Relaxed crystal structures

KCd4SbP2 (R-3m), relaxed in r2SCAN+rVV10:
{"group": "R-3m", "cell": {"a": 4.449, "c": 36.522}, "sites": [["K", "3a", 0, 0, 0], ["Cd", "6c", 0, 0, 0.2036], ["Cd", "6c", 0, 0, 0.4045], ["Sb", "3b", 0, 0, 0.5], ["P", "6c", 0, 0, 0.2741]]}

CaMgCd4Sb4 (P-3m1), relaxed in r2SCAN+rVV10:
{"group": "P-3m1", "cell": {"a": 4.594, "c": 14.99}, "sites": [["Ca", "1a", 0, 0, 0], ["Mg", "1b", 0, 0, 0.5], ["Cd", "2d", "1/3", "2/3", 0.3172], ["Cd", "2d", "1/3", "2/3", 0.8064], ["Sb", "2d", "1/3", "2/3", 0.1204], ["Sb", "2d", "1/3", "2/3", 0.6064]]}

SrCd2SbAs (P21/m), relaxed in r2SCAN+rVV10:
{"group": "P2_1/m", "cell": {"a": 7.962, "b": 4.585, "c": 7.603, "beta": 89.94}, "sites": [["Sr", "2e", 0.7349, 0.25, 0.0082], ["Cd", "2e", 0.0952, 0.25, 0.6356], ["Cd", "2e", 0.4247, 0.25, 0.3733], ["Sb", "2e", 0.0854, 0.25, 0.2467], ["As", "2e", 0.4209, 0.25, 0.7467]]}

SrCd2SbP (P21/m), relaxed in r2SCAN+rVV10:
{"group": "P2_1/m", "cell": {"a": 7.874, "b": 4.521, "c": 7.527, "beta": 89.88}, "sites": [["Sr", "2e", 0.729, 0.25, 0.0102], ["Cd", "2e", 0.1024, 0.25, 0.6375], ["Cd", "2e", 0.4277, 0.25, 0.3731], ["Sb", "2e", 0.0851, 0.25, 0.2458], ["P", "2e", 0.423, 0.25, 0.7424]]}

Sr3Cd6Sb4P2 (C2/m), relaxed in r2SCAN+rVV10:
{"group": "C2/m", "cell": {"a": 7.959, "b": 13.795, "c": 7.644, "beta": 90.31}, "sites": [["Sr", "2a", 0, 0, 0], ["Sr", "4g", 0, 0.3448, 0], ["Cd", "4i", 0.3474, 0, 0.6242], ["Cd", "8j", 0.3189, 0.3443, 0.639], ["Sb", "8j", 0.3366, 0.3331, 0.2535], ["P", "4i", 0.3402, 0, 0.2512]]}
